Relaxed structures: Ibam SiS2(010) on P-43m Cu3NbSe4(100)

2 cells of SiS2(010) on 2 of Cu3NbSe4(100), with [10-1] along [011]; the film is strained by +1.8% and +0.8% in the plane and −1.4% along its normal. The learned potential PET-MAD placed the film on the substrate, for up to three pairs of terminations. DFT then relaxed up to 6 Å on each side of the interface, with the rest of the substrate held and the rest of the film rigid, and the same atoms of each slab alone.

The interface (24 Cu, 8 Nb, 32 S, 32 Se and 16 Si atoms), relaxed in r2SCAN+rVV10:
112
Lattice="5.6223 5.6223 0 -5.6223 5.6223 0 0 0 53.76" pbc="T T F"
Cu 2.804 2.813 6.933
Se -1.383 4.239 8.048
Se 1.382 7.003 8.045
Se 1.373 1.376 8.069
Se -1.377 9.865 8.067
Nb 2.81 8.432 9.379
Nb 2.809 2.81 9.518
Cu -0.012 2.856 9.47
Cu -2.77 5.608 9.468
Cu 2.76 5.633 9.47
Cu 0.01 8.381 9.469
Se 4.21 7.029 10.84
Se 1.406 9.831 10.84
Se 1.393 4.223 10.905
Se -1.401 7.014 10.903
Cu -2.811 2.811 12.262
Cu 2.811 2.811 12.262
Se 1.397 1.397 13.659
Se -1.397 4.226 13.659
Se 4.226 4.226 13.659
Se 1.397 7.019 13.659
Nb -2.811 2.811 15.073
Cu 0 2.811 15.073
Nb 2.811 2.811 15.073
Cu -2.811 5.622 15.073
Cu 2.811 5.622 15.073
Cu 0 8.433 15.073
Se -1.397 1.397 16.488
Se -4.226 4.226 16.488
Se 1.397 4.226 16.488
Se -1.397 7.019 16.488
Cu -2.811 2.811 17.884
Cu 2.811 2.811 17.884
Se 1.397 1.397 19.281
Se -1.397 4.226 19.281
Se 4.226 4.226 19.281
Se 1.397 7.019 19.281
Nb -2.811 2.811 20.695
Cu 0 2.811 20.695
Nb 2.811 2.811 20.695
Cu -2.811 5.622 20.695
Cu 2.811 5.622 20.695
Cu 0 8.433 20.695
Se -1.397 1.397 22.11
Se -4.226 4.226 22.11
Se 1.397 4.226 22.11
Se -1.397 7.019 22.11
Cu 2.81 2.81 23.529
Cu 2.81 8.432 23.481
Se -1.403 4.233 24.856
Se 4.209 4.219 24.927
Se -4.214 7.022 24.927
Se 1.399 7.008 24.854
Cu 0.005 2.863 26.279
Cu -2.765 5.627 26.311
Cu 2.759 5.614 26.311
Cu -0.011 8.376 26.278
Nb 2.808 8.432 26.251
Nb 2.808 2.81 26.383
Se -1.385 1.407 27.679
Se 1.365 4.233 27.72
Se -1.372 7.008 27.72
Se 1.376 9.833 27.678
Cu 2.804 8.429 29.007
S 3.985 4.228 30.357
S -4.007 7.006 30.352
S -1.58 4.19 30.484
S 1.559 7.046 30.479
Si 2.798 2.806 31.433
Si -2.843 5.64 31.494
Si 2.817 5.595 31.494
Si 2.799 8.429 31.602
S -4.003 4.242 32.641
S 1.624 4.194 32.574
S -1.653 7.041 32.577
S 3.974 6.993 32.645
S 1.152 1.4 35.079
S -1.182 4.211 35.078
S 1.152 7.022 35.079
S -1.182 9.833 35.078
Si -0.015 2.805 36.191
Si -0.018 5.617 36.191
Si 5.604 5.617 36.191
Si -0.015 8.428 36.191
S -1.184 1.401 37.301
S 1.148 4.213 37.304
S -1.184 7.024 37.301
S 1.148 9.835 37.304
S -1.659 4.211 39.758
S 3.963 4.211 39.758
S -3.994 7.022 39.757
S 1.629 7.022 39.757
Si 2.793 2.806 40.869
Si -2.826 5.616 40.87
Si 2.797 5.617 40.87
Si 2.793 8.428 40.869
S -3.995 4.213 41.98
S 1.627 4.213 41.98
S -1.663 7.024 41.983
S 3.959 7.024 41.983
S 1.134 1.401 44.518
S -1.173 4.21 44.521
S 1.134 7.023 44.518
S -1.173 9.832 44.521
Si -0.019 2.806 45.648
Si -0.019 5.617 45.646
Si 5.604 5.617 45.646
Si -0.019 8.428 45.648
S -1.159 1.4 46.789
S 1.122 4.213 46.788
S -1.159 7.022 46.789
S 1.122 9.835 46.788

The strained slab of Ibam SiS2(010) alone (32 S and 16 Si atoms), relaxed in r2SCAN+rVV10:
48
Lattice="5.6223 5.6223 0 -5.6223 5.6223 0 0 0 30.24" pbc="T T F"
S -1.69 4.209 6.86
S 3.933 4.209 6.861
S -3.969 7.019 6.859
S 1.653 7.019 6.859
Si 2.793 2.802 8.001
Si -2.83 5.614 8.003
Si 2.791 5.613 8.002
Si 2.793 8.424 8.001
S -3.985 4.207 9.127
S 1.639 4.207 9.128
S -1.677 7.02 9.131
S 3.945 7.019 9.131
S 1.147 1.397 11.672
S -1.188 4.207 11.671
S 1.146 7.019 11.672
S -1.188 9.829 11.671
Si -0.02 2.802 12.784
Si -0.023 5.614 12.783
Si 5.599 5.614 12.783
Si -0.02 8.424 12.784
S -1.189 1.398 13.894
S 1.143 4.21 13.897
S -1.189 7.02 13.894
S 1.143 9.832 13.897
S -3.999 7.018 16.35
S 1.624 7.018 16.35
S -1.665 4.208 16.351
S 3.958 4.208 16.351
Si 2.788 2.802 17.462
Si -2.831 5.613 17.463
Si 2.791 5.613 17.463
Si 2.788 8.425 17.462
S -4 4.209 18.573
S 1.622 4.209 18.573
S -1.668 7.021 18.576
S 3.954 7.021 18.576
S 1.129 1.397 21.11
S -1.178 4.206 21.113
S 1.129 7.019 21.11
S -1.178 9.828 21.113
Si -0.024 2.802 22.24
Si -0.024 5.614 22.239
Si 5.599 5.614 22.239
Si -0.024 8.424 22.24
S -1.165 1.397 23.381
S 1.117 4.209 23.38
S -1.165 7.019 23.381
S 1.117 9.831 23.38
